Relaxed structures: P63/mmc GaS(0001) on R-3 In6WO12(12-3-1)

7 cells of GaS(0001) on 1 of In6WO12(12-3-1), with [1-100] along [1-10-1]; the film is strained by +1.9% and +0.3% in the plane and −0.4% along its normal. The learned potential PET-MAD placed the film on the substrate, for up to three pairs of terminations. DFT then relaxed up to 6 Å on each side of the interface, with the rest of the substrate held and the rest of the film rigid, and the same atoms of each slab alone.

The interface (42 Ga, 42 In, 84 O, 42 S and 7 W atoms), relaxed in r2SCAN+rVV10:
217
Lattice="6.2417 0 0 -2.9482 12.711 0 0 0 56" pbc="T T F"
O 5.313 1.562 6.956
O 2.063 0.009 7.141
O 1.967 10.761 7.26
O 2.06 3.166 7.422
O -0.971 8.736 7.549
O 1.518 7.825 7.603
In 3.368 1.566 7.804
In 3.235 12.528 7.768
In 3.173 9.209 7.941
O 0.679 5.397 7.988
O 4.441 6.34 7.983
In 0.099 3.088 8.086
W -0.092 7.149 8.139
In 0.049 11.086 8.118
In 2.897 4.907 8.192
O 4.413 3.461 8.759
O -2.019 10.922 8.806
O 4.152 0.011 9.076
O 0.568 1.261 9.291
O 0.017 7.38 9.935
O 3.108 8.692 9.982
O 2.845 5.299 10.253
O 0.187 10.427 10.313
O 2.759 2.209 10.61
O 0.373 3.503 10.553
In 4.437 3.539 10.892
In 3.959 7.041 10.932
In -1.866 10.454 10.871
W 1.108 1.594 11.033
In 1.084 12.427 11.114
In 0.981 5.431 11.197
In 1.324 9.022 11.262
O -1.287 12.551 11.338
O 5.418 1.33 11.609
O -1.075 5.567 11.708
O 2.508 10.824 11.738
O 2.037 7.22 12.031
O -1.365 8.629 12.114
O 1.348 2.013 12.899
O 4.108 3.405 12.957
O 1.089 5.033 13.309
O 0.849 12.514 13.265
O 0.811 9.428 13.45
O -1.622 10.76 13.685
In 4.968 1.659 13.768
In -0.943 5.086 13.866
In 2.341 10.97 13.851
W -0.983 8.967 13.976
In 1.925 0.137 14.086
In 1.935 6.965 14.1
In 2.257 3.564 14.184
O -0.344 7.174 14.266
O 3.465 8.506 14.502
O 6.135 0.19 14.643
O 3.428 5.421 14.686
O 3.117 1.819 14.994
O -0.365 3.21 15.052
O -0.617 9.305 15.836
O 2.143 10.696 15.894
O 1.831 7.094 16.202
O -0.876 12.325 16.245
O 1.794 4.008 16.386
O -0.639 5.34 16.622
In 3.002 8.95 16.704
In 3.324 5.55 16.788
In 3.334 12.378 16.802
W 0 3.548 16.912
In 2.918 1.545 17.037
In -0.04 7.429 17.023
In 0.291 10.856 17.12
O 0.639 1.755 17.203
O 4.448 3.087 17.438
O 4.41 0.001 17.623
O 4.17 7.481 17.579
O 1.151 9.11 17.93
O -2.331 10.501 17.989
O 0.365 3.885 18.772
O 3.125 5.277 18.83
O 2.814 1.674 19.138
O 0.107 6.905 19.181
O -0.172 11.3 19.323
In 3.985 3.531 19.641
O -2.605 12.632 19.558
In 4.307 0.131 19.724
In 4.316 6.958 19.738
W -1.965 10.839 19.849
In 0.943 2.009 19.959
In 0.952 8.836 19.973
In 1.274 5.436 20.056
O -1.326 9.046 20.139
O 2.482 10.378 20.375
O 5.152 2.062 20.516
O 2.445 7.293 20.559
O 2.134 3.691 20.867
O 4.894 5.082 20.925
O -1.574 11.182 21.709
O 1.254 12.59 21.793
O 1.089 1.52 22.112
O 0.793 8.988 22.075
O 0.814 5.793 22.21
O -1.663 7.244 22.486
In 5.271 1.649 22.64
In 1.972 10.794 22.569
In 2.233 7.395 22.694
W -1.083 5.487 22.792
In 2.288 0.052 22.912
In 1.849 3.507 22.938
In -1.073 9.351 22.932
O -0.352 3.594 23.229
O 3.484 4.89 23.245
O 3.121 9.39 23.491
O 3.416 1.787 23.608
O 0.195 11.117 23.844
O 3.255 12.462 23.902
O -0.566 5.816 24.536
O 2.088 7.112 24.719
O -0.9 8.885 24.979
O 1.833 3.575 25.058
In 3.34 2.132 25.7
In -0.077 3.978 25.744
In 3.265 8.767 25.683
W -2.884 12.648 25.705
O 1.826 0.658 25.875
O 5.598 1.704 25.861
In 2.924 5.522 25.88
In 0.077 10.621 25.899
In 0.096 7.297 25.994
O -2.059 10.989 26.22
O 1.727 12.011 26.204
O 4.195 3.925 26.354
O 1.341 9.072 26.527
O 4.192 7.093 26.628
O 0.985 5.54 26.795
S 3.162 1.888 28.932
S 0.033 0.072 28.957
S 0.07 3.665 28.982
S 3.23 5.505 29.031
S 0.12 7.358 29.04
S 3.28 9.158 28.984
S 0.152 10.969 28.966
Ga 4.177 0.07 29.994
Ga 1.083 1.867 30.033
Ga 4.232 3.679 30.03
Ga 1.133 5.493 29.999
Ga 4.27 7.335 30.034
Ga 1.202 9.155 30.023
Ga -1.925 10.95 30.033
Ga 1.13 5.509 32.444
Ga 4.179 0.062 32.455
Ga 1.089 1.877 32.471
Ga 4.231 3.69 32.466
Ga 4.279 7.324 32.462
Ga 1.186 9.144 32.461
Ga -1.913 10.956 32.469
S 0.025 0.069 33.514
S 3.17 1.885 33.514
S 0.074 3.701 33.514
S 3.22 5.517 33.514
S 0.123 7.333 33.514
S 3.269 9.148 33.514
S 0.173 10.964 33.514
S 4.179 0.057 36.665
S 1.083 1.873 36.665
S 4.228 3.689 36.665
S 1.132 5.505 36.665
S 4.278 7.321 36.665
S 1.181 9.136 36.665
S -1.915 10.952 36.665
Ga 0.022 0.065 37.725
Ga 3.168 1.88 37.725
Ga 0.071 3.696 37.725
Ga 3.217 5.512 37.725
Ga 0.121 7.328 37.725
Ga 3.266 9.144 37.725
Ga 0.17 10.96 37.725
Ga 0.023 0.062 40.164
Ga 3.168 1.877 40.164
Ga 0.072 3.693 40.164
Ga 3.218 5.509 40.164
Ga 0.122 7.325 40.164
Ga 3.267 9.141 40.164
Ga 0.171 10.957 40.164
S 4.179 0.054 41.219
S 1.083 1.87 41.219
S 4.228 3.685 41.219
S 1.132 5.501 41.219
S 4.278 7.317 41.219
S 1.181 9.133 41.219
S -1.915 10.949 41.219
S 0.027 0.065 44.372
S 3.173 1.881 44.372
S 0.077 3.696 44.372
S 3.222 5.512 44.372
S 0.126 7.328 44.372
S 3.272 9.144 44.372
S 0.175 10.96 44.372
Ga 4.182 0.057 45.427
Ga 1.086 1.873 45.427
Ga 4.231 3.689 45.427
Ga 1.135 5.505 45.427
Ga 4.281 7.32 45.427
Ga 1.184 9.136 45.427
Ga -1.912 10.952 45.427
Ga 4.183 0.059 47.873
Ga 1.087 1.874 47.873
Ga 4.233 3.69 47.873
Ga 1.136 5.506 47.873
Ga 4.282 7.322 47.873
Ga 1.186 9.138 47.873
Ga -1.91 10.954 47.873
S 0.026 0.065 48.936
S 3.172 1.881 48.936
S 0.075 3.696 48.936
S 3.221 5.512 48.936
S 0.125 7.328 48.936
S 3.27 9.144 48.936
S 0.174 10.96 48.936

The strained slab of P63/mmc GaS(0001) alone (42 Ga and 42 S atoms), relaxed in r2SCAN+rVV10:
84
Lattice="6.2417 0 0 -2.9482 12.711 0 0 0 33.6" pbc="T T F"
S 0.038 0.07 6.822
S 3.184 1.886 6.822
S 0.088 3.701 6.822
S 3.233 5.517 6.822
S 0.137 7.333 6.822
S 3.283 9.149 6.822
S 0.186 10.965 6.822
Ga 4.195 0.062 7.878
Ga 1.099 1.878 7.878
Ga 4.244 3.694 7.878
Ga 1.148 5.51 7.878
Ga 4.294 7.326 7.878
Ga 1.198 9.141 7.878
Ga -1.899 10.957 7.878
Ga 4.198 0.063 10.317
Ga 1.102 1.879 10.317
Ga 4.247 3.695 10.317
Ga 1.151 5.511 10.317
Ga 4.296 7.327 10.317
Ga 1.2 9.143 10.317
Ga -1.896 10.958 10.317
S 0.041 0.071 11.372
S 3.187 1.887 11.372
S 0.091 3.703 11.372
S 3.236 5.519 11.372
S 0.14 7.335 11.372
S 3.286 9.151 11.372
S 0.189 10.966 11.372
S 4.196 0.059 14.523
S 1.1 1.875 14.523
S 4.245 3.691 14.523
S 1.149 5.507 14.523
S 4.294 7.323 14.523
S 1.198 9.139 14.523
S -1.898 10.954 14.523
Ga 0.039 0.067 15.583
Ga 3.184 1.883 15.583
Ga 0.088 3.698 15.583
Ga 3.234 5.514 15.583
Ga 0.138 7.33 15.583
Ga 3.283 9.146 15.583
Ga 0.187 10.962 15.583
Ga 0.04 0.064 18.022
Ga 3.185 1.88 18.022
Ga 0.089 3.695 18.022
Ga 3.235 5.511 18.022
Ga 0.138 7.327 18.022
Ga 3.284 9.143 18.022
Ga 0.188 10.959 18.022
S 4.196 0.056 19.077
S 1.099 1.872 19.077
S 4.245 3.688 19.077
S 1.149 5.503 19.077
S 4.294 7.319 19.077
S 1.198 9.135 19.077
S -1.898 10.951 19.077
S 0.044 0.067 22.23
S 3.189 1.883 22.23
S 0.093 3.699 22.23
S 3.239 5.514 22.23
S 0.143 7.33 22.23
S 3.288 9.146 22.23
S 0.192 10.962 22.23
Ga 4.199 0.059 23.285
Ga 1.102 1.875 23.285
Ga 4.248 3.691 23.285
Ga 1.152 5.507 23.285
Ga 4.297 7.323 23.285
Ga 1.201 9.138 23.285
Ga -1.895 10.954 23.285
Ga 4.2 0.061 25.731
Ga 1.104 1.877 25.731
Ga 4.249 3.692 25.731
Ga 1.153 5.508 25.731
Ga 4.299 7.324 25.731
Ga 1.203 9.14 25.731
Ga -1.894 10.956 25.731
S 0.043 0.067 26.794
S 3.188 1.883 26.794
S 0.092 3.699 26.794
S 3.238 5.515 26.794
S 0.142 7.33 26.794
S 3.287 9.146 26.794
S 0.191 10.962 26.794

The interface (42 Ga, 42 In, 84 O, 42 S and 7 W atoms), relaxed in r2SCAN+rVV10:
217
Lattice="6.2417 0 0 -2.9482 12.711 0 0 0 56" pbc="T T F"
O -0.431 6.376 6.628
O 5.172 1.593 7.551
O 1.932 10.654 7.714
O 2.104 3.28 7.811
O 1.593 7.755 7.928
O -0.891 8.849 7.94
W -0.068 7.033 8.164
In 3.256 9.074 8.288
In 2.853 12.508 8.397
In 0.138 3.16 8.491
In 2.863 5.114 8.603
In 0.065 10.639 8.611
In 3.344 1.875 8.72
O 0.657 5.328 8.848
O 4.224 6.687 8.794
O -1.967 11.101 8.984
O 4.473 3.673 9.164
O 0.896 12.63 9.347
O 0.83 1.267 9.476
O 3.109 8.874 10.346
O 0.077 7.435 10.354
O 2.822 5.248 10.7
O 0.093 10.404 10.723
O 2.838 2.135 10.89
O 0.363 3.426 11.018
In 4.123 7.124 11.061
In -1.958 10.511 11.249
In 4.28 3.759 11.267
W 1 1.67 11.388
In 0.913 5.644 11.405
In 0.893 12.363 11.472
In 1.245 8.908 11.568
O -1.31 12.569 11.69
O 5.471 1.137 11.777
O 2.408 10.864 12.047
O -1.094 5.585 12.06
O 2.165 7.231 12.367
O -1.398 8.668 12.463
O 1.348 2.013 13.219
O 4.108 3.405 13.277
O 1.089 5.033 13.628
O 0.849 12.514 13.585
O 0.811 9.428 13.769
O -1.622 10.76 14.005
In 4.968 1.659 14.088
In -0.943 5.086 14.185
In 2.341 10.97 14.171
W -0.983 8.967 14.295
In 1.925 0.137 14.406
In 1.935 6.965 14.42
In 2.257 3.564 14.503
O -0.344 7.174 14.586
O 3.465 8.506 14.821
O 6.135 0.19 14.963
O 3.428 5.421 15.006
O 3.117 1.819 15.314
O -0.365 3.21 15.372
O -0.617 9.305 16.155
O 2.143 10.696 16.214
O 1.831 7.094 16.521
O -0.876 12.325 16.564
O 1.794 4.008 16.706
O -0.639 5.34 16.942
In 3.002 8.95 17.024
In 3.324 5.55 17.107
In 3.334 12.378 17.122
W 0 3.548 17.232
In -0.04 7.429 17.342
In 2.918 1.545 17.356
In 0.291 10.856 17.44
O 0.639 1.755 17.522
O 4.448 3.087 17.758
O 4.41 0.001 17.942
O 4.17 7.481 17.899
O 1.151 9.11 18.25
O -2.331 10.501 18.308
O 0.365 3.885 19.092
O 3.125 5.277 19.15
O 2.814 1.674 19.458
O 0.107 6.905 19.501
O -0.172 11.3 19.642
O -2.605 12.632 19.878
In 4.307 0.131 20.044
In 3.985 3.531 19.96
In 4.316 6.958 20.058
W -1.965 10.839 20.168
In 0.943 2.009 20.279
In 0.952 8.836 20.293
In 1.274 5.436 20.376
O -1.326 9.046 20.458
O 2.482 10.378 20.694
O 5.152 2.062 20.835
O 2.445 7.293 20.879
O 2.134 3.691 21.186
O 4.894 5.082 21.245
O -1.552 11.129 22.014
O 1.181 12.548 22.107
O 1.076 1.467 22.387
O 0.886 8.918 22.407
O 0.772 5.967 22.677
O -1.646 7.235 22.787
In 2.053 10.834 22.883
In 5.319 1.496 23.049
In 2.398 7.414 23.01
W -0.998 5.422 23.089
In 1.931 3.336 23.185
In -0.981 9.265 23.251
In -0.741 12.668 23.33
O -0.34 3.674 23.363
O 3.401 4.954 23.587
O 3.378 1.861 23.694
O 3.209 9.38 23.773
O 0.225 10.874 24.116
O 3.238 12.331 24.144
O -0.804 5.775 24.998
O 2.371 7.145 25.147
O 5.525 1.764 25.333
O 1.756 3.38 25.288
O 2.129 0.259 25.548
O -1.003 8.681 25.526
In 3.352 1.926 25.818
In 2.891 5.178 25.755
In 3.223 9.127 25.895
In -0.136 3.845 26.021
W 0.071 0.054 26.094
In 0.419 7.275 26.134
In 0.023 10.784 26.19
O -2.107 10.989 26.538
O 4.121 3.741 26.645
O 1.724 12.142 26.582
O 1.34 9.179 26.726
O 1.069 5.444 26.924
O 0.577 1.127 27.383
S 2.961 1.447 29.286
S -0.154 3.282 29.322
S 3.009 5.097 29.329
S -0.119 6.933 29.334
S 3.06 8.7 29.325
S -0.064 10.541 29.331
S 3.062 12.286 29.474
Ga 1.939 3.27 30.348
Ga 5.02 1.465 30.385
Ga -1.162 5.086 30.387
Ga 1.987 6.895 30.376
Ga -1.125 8.732 30.408
Ga 2.009 10.487 30.424
Ga -1.063 12.37 30.392
Ga 5.022 1.463 32.822
Ga 1.932 3.265 32.809
Ga -1.162 5.087 32.827
Ga 1.977 6.902 32.824
Ga -1.115 8.725 32.841
Ga 2.02 10.517 32.844
Ga -1.057 12.356 32.828
S 2.942 1.447 33.881
S -0.155 3.263 33.881
S 2.991 5.079 33.881
S -0.105 6.895 33.881
S 3.04 8.71 33.881
S -0.056 10.526 33.881
S 3.09 12.342 33.881
S 5.029 1.459 37.033
S 1.933 3.275 37.033
S -1.163 5.091 37.033
S 1.982 6.907 37.033
S -1.114 8.722 37.033
S 2.032 10.538 37.033
S -1.065 12.354 37.033
Ga 2.944 1.452 38.092
Ga -0.152 3.267 38.092
Ga 2.993 5.083 38.092
Ga -0.103 6.899 38.092
Ga 3.043 8.715 38.092
Ga -0.053 10.531 38.092
Ga 3.092 12.347 38.092
Ga 2.943 1.455 40.532
Ga -0.153 3.27 40.532
Ga 2.993 5.086 40.532
Ga -0.104 6.902 40.532
Ga 3.042 8.718 40.532
Ga -0.054 10.534 40.532
Ga 3.091 12.35 40.532
S 5.029 1.462 41.587
S 1.933 3.278 41.587
S -1.163 5.094 41.587
S 1.982 6.91 41.587
S -1.114 8.726 41.587
S 2.032 10.542 41.587
S -1.065 12.358 41.587
S 2.939 1.451 44.74
S -0.157 3.267 44.74
S 2.988 5.083 44.74
S -0.108 6.899 44.74
S 3.038 8.715 44.74
S -0.059 10.531 44.74
S 3.087 12.347 44.74
Ga 5.026 1.459 45.795
Ga 1.93 3.275 45.795
Ga -1.166 5.091 45.795
Ga 1.979 6.907 45.795
Ga -1.117 8.723 45.795
Ga 2.029 10.538 45.795
Ga -1.068 12.354 45.795
Ga 5.025 1.458 48.24
Ga 1.929 3.273 48.24
Ga -1.168 5.089 48.24
Ga 1.978 6.905 48.24
Ga -1.118 8.721 48.24
Ga 2.027 10.537 48.24
Ga -1.069 12.353 48.24
S 2.94 1.451 49.304
S -0.156 3.267 49.304
S 2.99 5.083 49.304
S -0.107 6.899 49.304
S 3.039 8.715 49.304
S -0.057 10.531 49.304
S 3.088 12.346 49.304
